Relaxed structures: Sn(100) on TaC(110) (rock salt structure)

The metal film is strained to fit the substrate, and the learned potential PET-MAD placed it. DFT then relaxed the substrate's upper half and the film's two nearest planes, with the rest of the film rigid.

The strained film alone (48 Sn atoms), relaxed in r2SCAN+rVV10:
48
Lattice="3.1496 8.9085 0 -12.5986 0 0 0 0 30.1801" pbc="T T F"
Sn -1.226 0.585 15.731
Sn -10.71 0.945 15.685
Sn -3.943 2.116 15.693
Sn -0.204 3.567 15.726
Sn -9.668 3.918 15.737
Sn -2.85 5.096 15.679
Sn 0.88 6.54 15.743
Sn -8.613 6.884 15.678
Sn -1.816 8.041 15.691
Sn -6.886 2.727 15.821
Sn -5.823 5.71 15.806
Sn -4.786 8.666 15.844
Sn -8.642 6.811 18.638
Sn -1.242 0.581 18.704
Sn -10.738 0.862 18.673
Sn -3.888 2.074 18.668
Sn -0.174 3.541 18.703
Sn -9.675 3.842 18.709
Sn -2.863 5.052 18.657
Sn 0.856 6.518 18.724
Sn -1.791 8.008 18.666
Sn -6.867 2.671 18.8
Sn -5.84 5.637 18.797
Sn -4.771 8.611 18.806
Sn -10.458 1.413 21.634
Sn -7.308 1.413 21.634
Sn -3.634 2.898 21.634
Sn -0.484 2.898 21.634
Sn -9.408 4.383 21.634
Sn -6.259 4.383 21.634
Sn -2.584 5.867 21.634
Sn 0.566 5.867 21.634
Sn -8.358 7.352 21.634
Sn -5.209 7.352 21.634
Sn -1.534 8.837 21.634
Sn 1.616 8.837 21.634
Sn -10.721 0.671 24.568
Sn -1.272 0.671 24.568
Sn -7.046 2.156 24.568
Sn -3.896 2.156 24.568
Sn -9.671 3.64 24.568
Sn -0.222 3.64 24.568
Sn -5.996 5.125 24.568
Sn -2.846 5.125 24.568
Sn -8.621 6.61 24.568
Sn 0.828 6.61 24.568
Sn -4.946 8.095 24.568
Sn -1.797 8.095 24.568

The substrate's slab alone (48 C and 48 Ta atoms), relaxed in r2SCAN+rVV10:
96
Lattice="3.1496 8.9085 0 -12.5986 0 0 0 0 30.1801" pbc="T T F"
C -9.448 2.229 5.5
C -6.299 2.229 5.5
C -3.149 2.229 5.5
C 0 2.229 5.5
C -9.448 6.683 5.5
C -6.299 6.683 5.5
C -3.149 6.683 5.5
C 0 6.683 5.5
Ta -9.448 0.002 5.688
Ta -6.299 0.002 5.688
Ta -3.149 0.002 5.688
Ta 0 0.002 5.688
Ta -9.448 4.457 5.688
Ta -6.299 4.457 5.688
Ta -3.149 4.457 5.688
Ta 0 4.457 5.688
Ta -11.023 2.229 6.975
Ta -7.874 2.229 6.975
Ta -4.724 2.229 6.975
Ta -1.574 2.229 6.975
Ta -7.874 6.683 6.975
Ta -4.724 6.683 6.975
Ta -1.574 6.683 6.975
Ta 1.575 6.683 6.975
C -11.023 0.002 7.067
C -7.874 0.002 7.067
C -4.724 0.002 7.067
C -1.574 0.002 7.067
C -7.874 4.456 7.067
C -4.724 4.456 7.067
C -1.574 4.456 7.067
C 1.575 4.456 7.067
Ta -9.449 0 8.652
Ta -6.299 0 8.652
Ta -3.15 0 8.652
Ta 0 0 8.652
C -9.449 2.227 8.651
C -6.299 2.227 8.651
C -3.15 2.227 8.651
C 0 2.227 8.651
Ta -9.449 4.454 8.652
Ta -6.299 4.454 8.652
Ta -3.15 4.454 8.652
Ta 0 4.454 8.652
C -9.449 6.681 8.651
C -6.299 6.681 8.651
C -3.15 6.681 8.651
C 0 6.681 8.651
C -11.024 -0.001 10.231
C -7.874 -0.001 10.231
C -4.725 -0.001 10.231
C -1.575 -0.001 10.231
C -7.874 4.454 10.231
C -4.724 4.454 10.231
C -1.575 4.454 10.231
C 1.575 4.454 10.231
Ta -11.024 2.226 10.256
Ta -7.874 2.226 10.256
Ta -4.724 2.226 10.256
Ta -1.575 2.226 10.256
Ta -7.874 6.681 10.256
Ta -4.724 6.681 10.256
Ta -1.575 6.681 10.256
Ta 1.575 6.681 10.256
C -9.449 2.227 11.823
C -6.299 2.227 11.823
C -3.15 2.227 11.823
C 0 2.227 11.823
C -9.449 6.681 11.823
C -6.299 6.681 11.823
C -3.15 6.681 11.823
C 0 6.681 11.823
Ta -9.449 0 11.911
Ta -6.299 0 11.911
Ta -3.15 0 11.911
Ta 0 0 11.911
Ta -9.449 4.454 11.911
Ta -6.299 4.454 11.911
Ta -3.15 4.454 11.911
Ta 0 4.454 11.911
Ta -11.024 2.227 13.204
Ta -7.874 2.227 13.204
Ta -4.725 2.227 13.204
Ta -1.575 2.227 13.204
Ta -7.874 6.682 13.204
Ta -4.725 6.682 13.204
Ta -1.575 6.682 13.204
Ta 1.575 6.682 13.204
C -11.024 0 13.394
C -7.874 0 13.394
C -4.725 0 13.394
C -1.575 0 13.394
C -7.874 4.454 13.394
C -4.725 4.454 13.394
C -1.575 4.454 13.394
C 1.575 4.454 13.394

The strained film alone (48 Sn atoms), relaxed in r2SCAN+rVV10:
48
Lattice="3.1496 8.9085 0 -12.5986 0 0 0 0 30.1801" pbc="T T F"
Sn -2.16 0.022 15.78
Sn -5.033 0.854 15.782
Sn -7.935 1.507 15.78
Sn -10.807 2.339 15.781
Sn -1.11 2.992 15.78
Sn -3.983 3.824 15.781
Sn -6.885 4.476 15.78
Sn -9.757 5.308 15.781
Sn -0.06 5.961 15.78
Sn -2.933 6.793 15.781
Sn -5.835 7.446 15.78
Sn -8.708 8.278 15.782
Sn -11.285 0.985 18.517
Sn -1.684 1.37 18.513
Sn -4.461 2.47 18.517
Sn -7.458 2.855 18.513
Sn -10.235 3.954 18.517
Sn -0.634 4.34 18.513
Sn -3.411 5.439 18.517
Sn -6.408 5.825 18.513
Sn -9.185 6.924 18.517
Sn 0.416 7.309 18.513
Sn -2.361 8.409 18.517
Sn -5.359 8.794 18.513
Sn -5.169 0.443 21.458
Sn -2.019 0.443 21.458
Sn -10.943 1.928 21.458
Sn -7.793 1.928 21.458
Sn -4.119 3.412 21.458
Sn -0.969 3.412 21.458
Sn -9.893 4.897 21.458
Sn -6.744 4.897 21.458
Sn -3.069 6.382 21.458
Sn 0.081 6.382 21.458
Sn -8.843 7.867 21.458
Sn -5.694 7.867 21.458
Sn -11.205 1.185 24.392
Sn -1.757 1.185 24.392
Sn -7.531 2.67 24.392
Sn -4.381 2.67 24.392
Sn -10.156 4.155 24.392
Sn -0.707 4.155 24.392
Sn -6.481 5.639 24.392
Sn -3.331 5.639 24.392
Sn -9.106 7.124 24.392
Sn 0.343 7.124 24.392
Sn -5.431 8.609 24.392
Sn -2.281 8.609 24.392
